Relaxed point defects in CdSnSb2 (I-42d)

Each is one defect in a periodic cell, named by the atoms that it adds and removes. Nearby atoms may have rearranged, and its site needn't be the most stable one. Unless it was free, the lattice is the bulk crystal's, which may come from another functional.

Sc in place of one Cd atom (Cd11Sb24ScSn12, charge -2, atomic moments summing to 0.6 μB), relaxed in HSE06:
48
Lattice="3.284 -9.852 -6.4874 3.284 9.852 -6.4874 9.852 -3.284 6.4874" pbc="T T T"
Sc 6.626 -0.095 -12.585
Cd 6.576 -3.343 -9.752
Sb 8.204 -1.589 -8.161
Sb 4.955 1.645 -8.155
Sb 4.922 -4.956 -8.108
Sn 6.658 -6.498 -6.514
Cd 9.884 -3.162 -6.502
Sn 6.548 -0.001 -6.496
Cd 9.837 3.244 -6.497
Cd 3.302 -3.302 -6.439
Sb 8.289 -4.851 -4.874
Sb 11.579 -1.563 -4.903
Sb 8.19 1.635 -4.862
Sb 4.952 4.95 -4.941
Sb 5.063 -8.073 -4.799
Sb 14.585 -5.048 -4.787
Sb 4.937 -1.638 -4.82
Cd 9.874 -0.007 -3.257
Cd 3.258 0.066 -3.27
Sn 6.541 3.31 -3.285
Sn 6.648 -9.772 -3.202
Cd 9.813 -6.568 -3.231
Cd 3.315 -6.442 -3.236
Sn 6.596 -3.308 -3.228
Sn 13.066 -3.265 -3.223
Sb 8.154 4.963 -1.654
Sb 11.483 -4.936 -1.586
Sb 8.205 -1.621 -1.61
Sb 1.405 -1.352 -1.642
Sb 4.953 1.646 -1.627
Sb 11.475 1.705 -1.644
Sb 8.256 -8.197 -1.519
Sb 4.973 -4.903 -1.55
Sn 10.082 -9.965 -0.153
Sn 3.207 -3.151 -0.14
Cd 13.154 0.044 -0.082
Sn 9.841 -3.276 -0.008
Sn 9.705 3.222 -0.033
Cd 6.522 -0.03 0.067
Sb 11.524 -1.602 1.539
Sb 11.449 -8.178 1.637
Sb 8.167 -4.919 1.567
Sb 4.88 -1.668 1.673
Sb 8.175 1.587 1.694
Sn 9.824 -6.484 3.224
Cd 6.597 -3.291 3.257
Sn 9.85 -0.125 3.287
Sb 8.543 -2.082 4.924

Mn in place of one Cd atom (Cd11MnSb24Sn12, charge +1, atomic moments summing to 3.9 μB), relaxed in r2SCAN:
48
Lattice="3.284 -9.852 -6.4874 3.284 9.852 -6.4874 9.852 -3.284 6.4874" pbc="T T T"
Cd 6.554 -3.242 -9.775
Sn 9.83 -0.005 -9.727
Sb 4.931 -4.894 -8.141
Sb 8.188 -1.659 -8.107
Sb 4.941 1.663 -8.114
Sn 6.549 -6.567 -6.504
Cd 9.846 -3.298 -6.49
Sn 6.549 -0.006 -6.472
Sn 13.128 -0.01 -6.461
Cd 3.288 3.294 -6.497
Sn 6.57 6.574 -6.466
Sb 4.879 -8.28 -4.954
Sb 8.203 -4.934 -4.872
Sb 14.825 -4.843 -4.946
Sb 4.896 -1.656 -4.855
Sb 11.467 -1.657 -4.857
Sb 8.212 1.655 -4.88
Sb 4.913 4.926 -4.862
Cd 3.3 -6.604 -3.29
Cd 9.851 -6.571 -3.256
Cd 9.828 0.007 -3.253
Sn 6.564 -3.29 -3.235
Sn 13.149 -3.282 -3.237
Cd 3.26 -0.016 -3.23
Sn 6.567 3.281 -3.231
Sb 11.531 -11.534 -1.569
Sb 8.217 -8.204 -1.634
Sb 4.9 -4.943 -1.642
Sb 11.492 -4.944 -1.638
Sb 1.598 -1.589 -1.559
Sb 8.209 -1.629 -1.621
Sb 4.912 1.627 -1.629
Sb 11.486 1.625 -1.641
Sb 8.223 4.932 -1.62
Cd 6.565 -6.563 -0.013
Cd 13.133 -6.578 -0.011
Sn 9.86 -3.283 -0.003
Cd 6.57 0.012 0.004
Sn 9.873 3.279 0.008
Sb 11.505 -8.198 1.628
Sb 8.199 -4.926 1.612
Sb 4.948 -1.63 1.637
Sb 11.516 -1.637 1.613
Sb 8.213 1.639 1.629
Sn 9.853 -6.551 3.263
Cd 6.593 -3.28 3.265
Sn 9.857 -0.02 3.258
Mn 9.843 -3.279 6.46

Mn in place of one Cd atom (Cd11MnSb24Sn12, charge -1, atomic moments summing to 3.8 μB), loosely relaxed in r2SCAN:
48
Lattice="3.284 -9.852 -6.4874 3.284 9.852 -6.4874 9.852 -3.284 6.4874" pbc="T T T"
Mn 6.562 0.007 -12.908
Cd 6.567 -3.279 -9.764
Sb 4.907 -4.905 -8.133
Sb 8.2 -1.66 -8.103
Sb 4.94 1.655 -8.126
Sn 6.54 -6.572 -6.519
Cd 9.865 -3.279 -6.47
Sn 6.546 -0.013 -6.486
Cd 3.309 3.31 -6.512
Sb 4.855 -8.24 -4.931
Sb 8.201 -4.935 -4.881
Sb 14.827 -4.877 -4.916
Sb 11.514 -1.629 -4.872
Sb 8.214 1.631 -4.867
Sb 4.942 4.937 -4.874
Sb 4.89 -1.653 -4.841
Sn 6.532 -9.833 -3.264
Cd 3.307 -6.542 -3.274
Sn 13.142 -3.293 -3.258
Cd 9.863 -0.005 -3.251
Cd 9.815 -6.576 -3.234
Sn 6.562 -3.303 -3.242
Cd 3.248 0.007 -3.233
Sn 6.57 3.28 -3.247
Sb 11.66 -11.682 -1.589
Sb 8.188 -8.225 -1.613
Sb 11.498 -4.954 -1.626
Sb 4.927 -4.94 -1.6
Sb 8.199 -1.623 -1.623
Sb 4.925 1.625 -1.619
Sb 11.511 1.652 -1.646
Sb 8.218 4.926 -1.61
Sb 1.504 -1.439 -1.532
Sn 9.926 -9.913 -0.084
Sn 3.236 -3.225 -0.068
Cd 6.574 -6.581 -0.005
Cd 13.112 -6.604 0.029
Sn 9.85 -3.288 -0.025
Cd 6.552 -0.007 0.034
Sn 9.872 3.271 0.002
Sb 11.45 -8.208 1.647
Sb 8.186 -4.921 1.601
Sb 4.906 -1.655 1.647
Sb 11.521 -1.632 1.575
Sb 8.202 1.642 1.649
Sn 9.858 -0.05 3.239
Sn 9.871 -6.49 3.26
Cd 6.584 -3.275 3.25

Mn in place of one Cd atom (Cd11MnSb24Sn12, charge -3, atomic moments summing to 2.7 μB), relaxed in r2SCAN:
48
Lattice="3.284 -9.852 -6.4874 3.284 9.852 -6.4874 9.852 -3.284 6.4874" pbc="T T T"
Mn 6.599 -0.023 -12.883
Sn 9.776 0.03 -9.765
Cd 6.568 -3.333 -9.724
Sb 4.873 -4.979 -8.165
Sb 8.211 -1.67 -8.102
Sb 4.93 1.675 -8.112
Sn 6.485 -6.637 -6.49
Cd 9.872 -3.263 -6.454
Sn 6.546 -0.013 -6.499
Sb 4.723 -8.27 -4.871
Sb 8.187 -4.943 -4.907
Sb 14.976 -4.886 -4.939
Sb 4.891 -1.662 -4.857
Sb 11.546 -1.64 -4.854
Sb 8.239 1.607 -4.871
Sb 4.944 4.938 -4.899
Cd 9.818 -6.564 -3.268
Sn 13.217 -3.34 -3.288
Cd 3.261 0.007 -3.261
Sn 6.571 3.276 -3.285
Cd 3.286 -6.49 -3.228
Sn 6.586 -3.297 -3.248
Cd 9.898 -0.018 -3.228
Cd 9.81 6.618 -3.228
Sb 4.931 1.635 -1.661
Sb 8.17 4.956 -1.652
Sb 8.2 -8.239 -1.637
Sb 4.971 -4.937 -1.576
Sb 11.498 -4.942 -1.641
Sb 8.209 -1.621 -1.598
Sb 11.502 1.712 -1.645
Sb 11.616 -11.792 -1.487
Sb 1.532 -1.414 -1.523
Sn 9.928 -9.929 -0.082
Sn 3.258 -3.21 -0.078
Cd 6.626 -6.598 0.01
Cd 13.123 -6.626 -0.016
Sn 9.861 -3.303 -0.007
Cd 13.118 0.041 -0.036
Cd 6.561 0.054 0.016
Sn 9.867 3.353 0.009
Sb 11.456 -8.203 1.632
Sb 8.161 -4.886 1.64
Sb 4.905 -1.599 1.622
Sb 11.508 -1.618 1.595
Sb 8.218 1.68 1.627
Sn 9.897 -6.463 3.256
Sn 9.738 -0.118 3.256

Mn in place of one Cd atom (Cd11MnSb24Sn12, charge -2, atomic moments summing to 3.2 μB), loosely relaxed in r2SCAN:
48
Lattice="3.284 -9.852 -6.4874 3.284 9.852 -6.4874 9.852 -3.284 6.4874" pbc="T T T"
Mn 6.566 0.005 -12.96
Cd 6.584 -3.298 -9.75
Sn 9.766 0.036 -9.774
Sb 4.902 -4.91 -8.136
Sb 8.2 -1.661 -8.093
Sb 4.933 1.653 -8.122
Sn 6.492 -6.611 -6.488
Cd 9.865 -3.269 -6.458
Sn 6.542 -0.008 -6.485
Sb 14.981 -4.867 -4.979
Sb 4.715 -8.282 -4.944
Sb 8.191 -4.943 -4.892
Sb 11.539 -1.649 -4.859
Sb 8.226 1.62 -4.866
Sb 4.953 4.924 -4.881
Sb 4.887 -1.664 -4.848
Sn 13.207 -3.35 -3.294
Sn 6.577 3.275 -3.257
Cd 9.818 -6.564 -3.231
Cd 3.302 -6.524 -3.243
Sn 6.577 -3.3 -3.243
Cd 3.257 0.007 -3.24
Cd 9.885 -0.017 -3.25
Cd 9.832 6.604 -3.215
Sb 11.651 -11.685 -1.577
Sb 8.191 -8.245 -1.638
Sb 4.962 -4.946 -1.588
Sb 11.496 -4.934 -1.623
Sb 8.205 -1.62 -1.612
Sb 4.922 1.64 -1.626
Sb 11.503 1.669 -1.644
Sb 8.197 4.926 -1.608
Sb 1.515 -1.42 -1.524
Sn 9.913 -9.919 -0.076
Sn 3.249 -3.226 -0.072
Cd 6.614 -6.599 0.002
Cd 13.093 -6.614 0.017
Sn 9.84 -3.3 -0.008
Cd 6.546 0.013 0.025
Cd 13.148 0.029 -0.033
Sn 9.896 3.315 0.024
Sb 8.163 -4.907 1.638
Sb 4.895 -1.632 1.646
Sb 11.51 -1.624 1.582
Sb 8.205 1.656 1.637
Sb 11.441 -8.208 1.657
Sn 9.836 -0.041 3.241
Sn 9.878 -6.477 3.269

Mn in place of one Cd atom (Cd11MnSb24Sn12, atomic moments summing to 4.4 μB), relaxed in r2SCAN:
48
Lattice="3.284 -9.852 -6.4874 3.284 9.852 -6.4874 9.852 -3.284 6.4874" pbc="T T T"
Cd 6.55 -3.246 -9.761
Sn 9.825 -0.006 -9.75
Sb 4.919 -4.901 -8.132
Sb 8.199 -1.659 -8.101
Sb 4.927 1.659 -8.111
Sn 6.549 -6.569 -6.517
Cd 9.848 -3.299 -6.481
Sn 6.551 -0.005 -6.491
Sn 13.126 -0.009 -6.487
Cd 3.293 3.295 -6.49
Sb 4.875 -8.262 -4.94
Sb 8.2 -4.945 -4.865
Sb 14.824 -4.865 -4.935
Sb 4.898 -1.643 -4.852
Sb 11.472 -1.645 -4.856
Sb 8.209 1.644 -4.875
Sb 4.914 4.936 -4.853
Cd 3.301 -6.595 -3.276
Sn 6.565 -3.286 -3.252
Sn 13.15 -3.284 -3.262
Cd 9.836 0.007 -3.25
Cd 9.848 -6.573 -3.245
Cd 3.256 -0.014 -3.221
Sn 6.567 3.281 -3.248
Sb 11.541 -11.527 -1.563
Sb 8.198 -8.21 -1.632
Sb 4.916 -4.939 -1.635
Sb 11.503 -4.942 -1.636
Sb 1.592 -1.604 -1.554
Sb 8.202 -1.63 -1.619
Sb 4.921 1.628 -1.624
Sb 11.499 1.628 -1.636
Sb 8.214 4.928 -1.616
Cd 6.569 -6.563 -0.004
Cd 13.131 -6.578 0.001
Sn 3.287 -3.28 0.003
Sn 9.861 -3.283 -0.021
Cd 6.571 0.012 0.01
Sn 9.875 3.28 -0.012
Sb 11.496 -8.212 1.633
Sb 8.2 -4.911 1.619
Sb 4.944 -1.64 1.639
Sb 11.512 -1.646 1.617
Sb 8.214 1.651 1.631
Sn 9.854 -6.55 3.244
Sn 9.855 -0.017 3.239
Cd 6.591 -3.271 3.273
Mn 9.847 -3.282 6.469

Mn in place of one Cd atom (Cd11MnSb24Sn12, atomic moments summing to 4.5 μB), relaxed in HSE06:
48
Lattice="3.284 -9.852 -6.4874 3.284 9.852 -6.4874 9.852 -3.284 6.4874" pbc="T T T"
Cd 6.553 -3.25 -9.756
Sn 9.835 -0.006 -9.745
Sb 4.922 -4.918 -8.127
Sb 8.203 -1.643 -8.103
Sb 4.925 1.641 -8.11
Sn 6.555 -6.567 -6.514
Cd 9.849 -3.296 -6.482
Sn 6.555 -0.005 -6.494
Sn 13.127 -0.008 -6.492
Cd 3.292 3.293 -6.485
Sb 4.911 -8.241 -4.916
Sb 8.188 -4.94 -4.866
Sb 14.787 -4.883 -4.915
Sb 4.918 -1.64 -4.856
Sb 11.487 -1.64 -4.857
Sb 8.191 1.645 -4.873
Sb 4.931 4.938 -4.855
Cd 3.295 -6.589 -3.269
Sn 6.564 -3.287 -3.251
Sn 13.142 -3.282 -3.258
Cd 9.849 -6.573 -3.248
Cd 3.261 -0.012 -3.228
Cd 9.835 0.008 -3.249
Sn 6.565 3.282 -3.247
Sb 11.528 -11.499 -1.584
Sb 8.2 -8.22 -1.627
Sb 4.919 -4.926 -1.632
Sb 11.501 -4.927 -1.633
Sb 1.608 -1.633 -1.575
Sb 8.203 -1.647 -1.619
Sb 4.921 1.643 -1.623
Sb 11.498 1.64 -1.632
Sb 8.212 4.916 -1.619
Cd 6.568 -6.563 0
Cd 13.132 -6.576 0.002
Sn 3.287 -3.284 -0.002
Sn 9.86 -3.285 -0.02
Cd 6.568 0.006 0.008
Sn 9.867 3.28 -0.015
Sb 11.479 -8.214 1.625
Sb 8.219 -4.914 1.621
Sb 4.923 -1.645 1.634
Sb 11.492 -1.647 1.616
Sb 8.227 1.647 1.625
Sn 9.854 -6.559 3.243
Sn 9.856 -0.011 3.238
Cd 6.586 -3.273 3.265
Mn 9.849 -3.28 6.475

Mn in place of one Cd atom (Cd11MnSb24Sn12, charge +1, atomic moments summing to 3.9 μB), relaxed in HSE06:
48
Lattice="3.284 -9.852 -6.4874 3.284 9.852 -6.4874 9.852 -3.284 6.4874" pbc="T T T"
Cd 6.556 -3.245 -9.768
Sn 9.834 -0.007 -9.724
Sb 4.932 -4.912 -8.139
Sb 8.19 -1.643 -8.105
Sb 4.939 1.647 -8.111
Sn 6.554 -6.564 -6.505
Cd 9.846 -3.297 -6.487
Sn 6.552 -0.003 -6.472
Sn 13.125 -0.008 -6.464
Cd 3.288 3.296 -6.494
Sn 6.573 6.571 -6.467
Sb 4.91 -8.26 -4.933
Sb 8.186 -4.932 -4.869
Sb 14.792 -4.861 -4.93
Sb 4.917 -1.653 -4.859
Sb 11.481 -1.652 -4.859
Sb 8.195 1.656 -4.877
Sb 4.929 4.927 -4.863
Cd 3.292 -6.595 -3.283
Cd 9.849 -6.574 -3.256
Cd 9.826 0.009 -3.25
Sn 6.561 -3.289 -3.233
Sn 13.143 -3.277 -3.235
Cd 3.262 -0.014 -3.235
Sn 6.564 3.282 -3.23
Sn 13.135 3.297 -3.228
Sb 11.52 -11.504 -1.583
Sb 8.215 -8.219 -1.632
Sb 4.903 -4.928 -1.641
Sb 11.494 -4.932 -1.641
Sb 1.614 -1.624 -1.575
Sb 8.211 -1.648 -1.622
Sb 4.914 1.64 -1.63
Sb 11.488 1.64 -1.641
Sb 8.221 4.916 -1.622
Cd 6.564 -6.563 -0.01
Cd 13.135 -6.578 -0.01
Sn 9.861 -3.285 -0.004
Cd 6.571 0.008 0.003
Sn 9.868 3.277 0.003
Sb 11.486 -8.197 1.621
Sb 8.216 -4.926 1.61
Sb 4.932 -1.632 1.633
Sb 11.498 -1.637 1.61
Sb 8.229 1.638 1.625
Cd 6.589 -3.282 3.263
Sn 9.857 -0.015 3.255
Mn 9.848 -3.281 6.464

Mn in place of one Cd atom (Cd11MnSb24Sn12, charge -1, atomic moments summing to 3.9 μB), loosely relaxed in HSE06:
48
Lattice="3.284 -9.852 -6.4874 3.284 9.852 -6.4874 9.852 -3.284 6.4874" pbc="T T T"
Mn 6.562 0.006 -12.915
Cd 6.565 -3.28 -9.755
Sb 4.908 -4.924 -8.128
Sb 8.202 -1.642 -8.105
Sb 4.94 1.637 -8.128
Sn 6.548 -6.57 -6.518
Cd 9.865 -3.277 -6.472
Sn 6.55 -0.01 -6.489
Cd 3.309 3.309 -6.513
Cd 9.855 3.269 -6.492
Sb 4.891 -8.218 -4.912
Sb 8.189 -4.931 -4.881
Sb 14.781 -4.899 -4.894
Sb 11.524 -1.631 -4.871
Sb 8.195 1.632 -4.864
Sb 4.949 4.937 -4.871
Sb 4.912 -1.649 -4.847
Sn 6.538 -9.83 -3.257
Cd 3.306 -6.533 -3.268
Sn 13.129 -3.292 -3.251
Cd 9.866 -0.003 -3.251
Cd 9.816 -6.575 -3.235
Sn 6.562 -3.301 -3.244
Cd 3.254 0.01 -3.24
Sn 6.567 3.282 -3.246
Sb 11.636 -11.642 -1.622
Sb 8.185 -8.23 -1.614
Sb 4.934 -4.923 -1.598
Sb 11.497 -4.941 -1.62
Sb 8.201 -1.64 -1.625
Sb 1.539 -1.488 -1.55
Sb 4.928 1.64 -1.618
Sb 11.511 1.669 -1.641
Sb 8.216 4.91 -1.611
Sn 9.921 -9.905 -0.078
Sn 3.246 -3.234 -0.055
Cd 13.113 -6.605 0.033
Sn 9.848 -3.289 -0.026
Cd 6.552 -0.014 0.031
Sn 9.861 3.265 0.001
Sb 11.436 -8.205 1.649
Sb 8.202 -4.923 1.595
Sb 4.89 -1.651 1.647
Sb 11.506 -1.633 1.57
Sb 8.214 1.634 1.65
Cd 6.581 -3.283 3.239
Sn 9.867 -0.048 3.234
Sn 9.867 -6.492 3.257

Mn in place of one Cd atom (Cd11MnSb24Sn12, charge -3, atomic moments summing to 2.9 μB), relaxed in HSE06:
48
Lattice="3.284 -9.852 -6.4874 3.284 9.852 -6.4874 9.852 -3.284 6.4874" pbc="T T T"
Mn 6.609 -0.021 -12.874
Cd 6.565 -3.352 -9.699
Sn 9.804 0.014 -9.747
Sb 4.861 -4.986 -8.133
Sb 8.21 -1.652 -8.106
Sb 4.919 1.654 -8.123
Sn 6.537 -6.609 -6.515
Cd 9.858 -3.26 -6.461
Sn 6.548 0 -6.507
Cd 9.89 3.25 -6.469
Sb 4.855 -8.215 -4.86
Sb 8.188 -4.937 -4.888
Sb 14.93 -4.918 -4.877
Sb 4.929 -1.655 -4.867
Sb 11.523 -1.622 -4.866
Sb 8.209 1.619 -4.863
Sb 4.926 4.936 -4.908
Cd 9.823 -6.578 -3.268
Sn 13.187 -3.317 -3.3
Cd 3.272 -0.003 -3.274
Sn 6.554 3.297 -3.296
Cd 9.802 6.6 -3.255
Cd 3.283 -6.503 -3.224
Sn 6.584 -3.299 -3.24
Cd 9.879 -0.012 -3.225
Sb 4.949 1.634 -1.679
Sb 8.151 4.957 -1.666
Sb 8.188 -8.23 -1.633
Sb 4.976 -4.936 -1.574
Sb 11.501 -4.927 -1.649
Sb 8.213 -1.647 -1.594
Sb 1.551 -1.482 -1.574
Sb 11.484 1.713 -1.633
Sb 11.585 -11.745 -1.528
Sn 9.913 -9.909 -0.07
Sn 3.257 -3.23 -0.073
Cd 13.118 -6.6 0.001
Sn 9.869 -3.306 -0.004
Cd 13.104 0.032 -0.039
Cd 6.576 0.061 0.018
Sn 9.85 3.366 0.007
Sb 11.45 -8.189 1.644
Sb 8.185 -4.906 1.63
Sb 4.894 -1.6 1.605
Sb 11.507 -1.627 1.602
Sb 8.249 1.663 1.639
Sn 9.865 -6.494 3.26
Sn 9.769 -0.119 3.265

Mn in place of one Cd atom (Cd11MnSb24Sn12, charge -2, atomic moments summing to 3.4 μB), relaxed in HSE06:
48
Lattice="3.284 -9.852 -6.4874 3.284 9.852 -6.4874 9.852 -3.284 6.4874" pbc="T T T"
Cd 6.576 -3.307 -9.736
Sn 9.793 0.025 -9.746
Sb 4.886 -4.924 -8.125
Sb 8.206 -1.651 -8.096
Sb 4.946 1.636 -8.111
Mn 3.301 -9.839 -6.478
Sn 6.516 -6.597 -6.5
Cd 9.866 -3.263 -6.455
Sn 6.56 -0.006 -6.486
Cd 9.872 3.256 -6.489
Sb 4.824 -8.239 -4.885
Sb 8.19 -4.932 -4.89
Sb 14.922 -4.901 -4.941
Sb 4.923 -1.663 -4.867
Sb 11.557 -1.644 -4.873
Sb 8.216 1.622 -4.856
Sb 4.951 4.92 -4.88
Sn 13.198 -3.337 -3.285
Cd 3.28 0.011 -3.265
Cd 9.895 -0.026 -3.25
Sn 6.57 3.276 -3.256
Cd 9.819 -6.565 -3.239
Cd 3.296 -6.517 -3.224
Sn 6.588 -3.291 -3.246
Cd 9.813 6.592 -3.22
Sb 11.599 -11.614 -1.616
Sb 8.18 -8.226 -1.639
Sb 4.967 -4.916 -1.596
Sb 11.486 -4.921 -1.621
Sb 8.214 -1.639 -1.606
Sb 1.558 -1.496 -1.593
Sb 4.936 1.639 -1.634
Sb 11.501 1.677 -1.634
Sb 8.188 4.915 -1.606
Sn 9.901 -9.883 -0.069
Sn 3.242 -3.24 -0.07
Cd 13.084 -6.602 0.02
Sn 9.831 -3.315 0.003
Cd 6.545 -0.003 0.026
Cd 13.14 0.016 -0.031
Sn 9.879 3.307 0.024
Sb 8.151 -4.917 1.635
Sb 4.866 -1.639 1.637
Sb 11.493 -1.626 1.584
Sb 8.212 1.641 1.633
Sb 11.438 -8.203 1.665
Sn 9.839 -0.035 3.236
Sn 9.85 -6.492 3.255

Cr in place of one Cd atom (Cd11CrSb24Sn12, charge +4, atomic moments summing to 3.3 μB), relaxed in r2SCAN:
48
Lattice="3.284 -9.852 -6.4874 3.284 9.852 -6.4874 9.852 -3.284 6.4874" pbc="T T T"
Cd 6.593 -3.226 -9.782
Cd 6.555 3.227 -9.789
Sn 9.826 -0.034 -9.725
Sb 4.946 -4.874 -8.161
Sb 8.175 -1.657 -8.087
Sb 4.938 1.667 -8.102
Sn 6.543 -6.563 -6.525
Cd 9.836 -3.294 -6.481
Sn 6.544 0.001 -6.436
Sn 13.087 0.029 -6.417
Sn 6.602 6.553 -6.431
Sb 4.856 -8.308 -4.987
Sb 14.853 -4.829 -4.966
Sb 8.201 -4.952 -4.87
Sb 4.879 -1.671 -4.855
Sb 8.217 1.672 -4.874
Sb 4.902 4.911 -4.873
Sb 11.457 -1.678 -4.842
Cd 9.861 -6.588 -3.278
Cd 9.825 0.002 -3.261
Sn 6.564 -3.301 -3.227
Sn 13.161 -3.281 -3.22
Cd 3.26 -0.009 -3.237
Sn 6.564 3.298 -3.217
Sn 13.142 3.316 -3.189
Sb 8.206 -8.194 -1.66
Sb 4.884 -4.964 -1.665
Sb 11.48 -4.956 -1.657
Sb 11.48 1.613 -1.65
Sb 8.21 -1.631 -1.632
Sb 4.907 1.619 -1.645
Sb 8.225 4.954 -1.62
Sb 11.528 -11.491 -1.507
Sb 1.629 -1.593 -1.509
Cd 6.563 -6.568 -0.028
Cd 13.138 -6.574 -0.029
Sn 9.86 -3.288 0.003
Cd 6.571 0.021 -0.02
Cd 13.125 0.003 -0.004
Sn 9.871 3.286 -0.006
Sb 11.505 -8.167 1.624
Sb 8.192 -4.937 1.607
Sb 4.982 -1.628 1.638
Sb 11.511 -1.647 1.614
Sb 8.224 1.622 1.61
Cd 6.624 -3.274 3.279
Sn 9.869 -0.012 3.267
Cr 9.832 -3.276 6.425

Cr in place of one Cd atom (Cd11CrSb24Sn12, charge +2, atomic moments summing to 3.3 μB), relaxed in r2SCAN:
48
Lattice="3.284 -9.852 -6.4874 3.284 9.852 -6.4874 9.852 -3.284 6.4874" pbc="T T T"
Cd 6.556 -3.214 -9.817
Sb 4.938 -4.855 -8.164
Sb 8.167 -1.637 -8.138
Sb 4.941 1.658 -8.132
Sn 6.588 -6.501 -6.516
Cd 9.851 -3.265 -6.533
Sn 6.546 0.002 -6.459
Cd 3.288 3.28 -6.493
Sn 13.094 0.029 -6.437
Sn 6.607 6.53 -6.437
Sb 4.906 -8.256 -5.045
Sb 14.783 -4.859 -5.024
Sb 8.234 -4.881 -4.885
Sb 11.453 -1.654 -4.867
Sb 8.218 1.661 -4.881
Sb 4.91 4.908 -4.859
Sb 4.891 -1.653 -4.846
Sn 6.539 -9.844 -3.266
Cd 3.29 -6.629 -3.329
Cd 9.849 -6.561 -3.279
Sn 13.145 -3.283 -3.257
Sn 6.565 -3.289 -3.222
Cd 3.255 -0.009 -3.213
Cd 9.818 -0.004 -3.249
Sn 6.571 3.274 -3.217
Sn 13.149 3.308 -3.164
Cd 9.9 6.567 -3.196
Sb 8.212 -8.183 -1.662
Sb 4.902 -4.977 -1.672
Sb 11.485 -4.942 -1.655
Sb 8.217 -1.641 -1.612
Sb 4.907 1.635 -1.623
Sb 11.476 1.604 -1.637
Sb 8.233 4.92 -1.618
Sb 11.517 -11.54 -1.493
Sb 1.638 -1.592 -1.494
Cd 6.575 -6.561 -0.005
Cd 13.134 -6.557 -0.014
Sn 9.866 -3.291 0.022
Cd 6.552 -0.012 -0.007
Sn 9.824 3.217 0.021
Cr 13.131 6.557 -0.008
Sb 11.504 -8.171 1.625
Sb 8.215 -4.939 1.631
Sb 11.515 -1.632 1.63
Sb 8.18 1.58 1.648
Sb 4.963 -1.643 1.653
Sn 9.853 -0.039 3.307

Cr in place of one Cd atom (Cd11CrSb24Sn12, charge -2, atomic moments summing to 3.2 μB), relaxed in r2SCAN:
48
Lattice="3.284 -9.852 -6.4874 3.284 9.852 -6.4874 9.852 -3.284 6.4874" pbc="T T T"
Cr 6.561 -0.02 -12.858
Cd 6.566 -3.309 -9.745
Sb 4.9 -4.93 -8.124
Sb 8.21 -1.655 -8.118
Sb 4.946 1.649 -8.14
Sn 6.527 -6.587 -6.489
Cd 9.881 -3.258 -6.475
Sn 6.554 -0.016 -6.497
Cd 3.316 3.316 -6.531
Cd 9.871 3.256 -6.483
Sb 4.813 -8.227 -4.918
Sb 8.211 -4.922 -4.896
Sb 14.838 -4.91 -4.901
Sb 4.896 -1.657 -4.852
Sb 11.546 -1.625 -4.881
Sb 8.215 1.622 -4.861
Sb 4.948 4.94 -4.885
Sn 6.52 -9.791 -3.269
Cd 3.326 -6.499 -3.251
Sn 13.146 -3.32 -3.262
Cd 3.254 0.016 -3.259
Cd 9.892 -0.01 -3.254
Cd 9.804 -6.569 -3.23
Sn 6.573 -3.302 -3.245
Sn 6.565 3.282 -3.25
Sb 11.692 -11.749 -1.602
Sb 8.195 -8.224 -1.599
Sb 11.488 -4.953 -1.609
Sb 4.959 -4.93 -1.575
Sb 8.205 -1.615 -1.624
Sb 4.917 1.63 -1.619
Sb 11.512 1.676 -1.645
Sb 8.217 4.925 -1.613
Sb 1.497 -1.39 -1.549
Sn 9.967 -9.936 -0.125
Sn 3.217 -3.203 -0.106
Cd 13.104 -6.624 0.037
Sn 9.836 -3.292 -0.012
Cd 6.532 -0.017 0.032
Sn 9.858 3.271 0.024
Sb 8.166 -4.919 1.612
Sb 4.869 -1.645 1.642
Sb 11.521 -1.614 1.559
Sb 11.436 -8.219 1.653
Sb 8.18 1.63 1.651
Cd 6.559 -3.25 3.239
Sn 9.837 -0.068 3.241
Sn 9.883 -6.465 3.262

Cr in place of one Cd atom (Cd11CrSb24Sn12, charge +1, atomic moments summing to 2.8 μB), relaxed in r2SCAN:
48
Lattice="3.284 -9.852 -6.4874 3.284 9.852 -6.4874 9.852 -3.284 6.4874" pbc="T T T"
Cd 6.56 -3.213 -9.801
Sb 4.925 -4.861 -8.156
Sb 8.183 -1.641 -8.12
Sb 4.931 1.654 -8.121
Sn 6.583 -6.51 -6.531
Cd 9.851 -3.279 -6.51
Sn 6.542 -0.002 -6.475
Cd 3.288 3.29 -6.488
Sn 6.599 6.538 -6.452
Sn 13.098 0.019 -6.446
Sb 4.898 -8.258 -5.04
Sb 14.791 -4.86 -5.022
Sb 8.225 -4.904 -4.872
Sb 11.454 -1.648 -4.855
Sb 8.214 1.646 -4.88
Sb 4.911 4.922 -4.852
Sb 4.89 -1.651 -4.84
Sn 6.54 -9.847 -3.274
Cd 3.29 -6.627 -3.313
Cd 9.859 -6.559 -3.266
Sn 13.146 -3.281 -3.266
Sn 6.564 -3.288 -3.239
Cd 3.259 -0.004 -3.216
Cd 9.813 0.005 -3.242
Sn 6.573 3.273 -3.238
Sn 13.143 3.316 -3.192
Cd 9.896 6.562 -3.195
Sb 8.21 -8.191 -1.657
Sb 4.912 -4.97 -1.662
Sb 11.499 -4.937 -1.642
Sb 8.203 -1.639 -1.609
Sb 4.918 1.635 -1.618
Sb 11.491 1.608 -1.638
Sb 8.218 4.919 -1.613
Sb 11.531 -11.545 -1.5
Sb 1.623 -1.586 -1.502
Cd 6.575 -6.564 -0.002
Cd 13.127 -6.566 -0.006
Sn 9.865 -3.281 -0.004
Cd 6.559 -0.002 0.002
Sn 9.835 3.223 -0.004
Cr 13.13 6.555 -0.01
Sb 11.502 -8.19 1.638
Sb 8.215 -4.923 1.624
Sb 11.514 -1.642 1.63
Sb 4.957 -1.647 1.654
Sb 8.189 1.603 1.651
Sn 9.856 -0.037 3.285
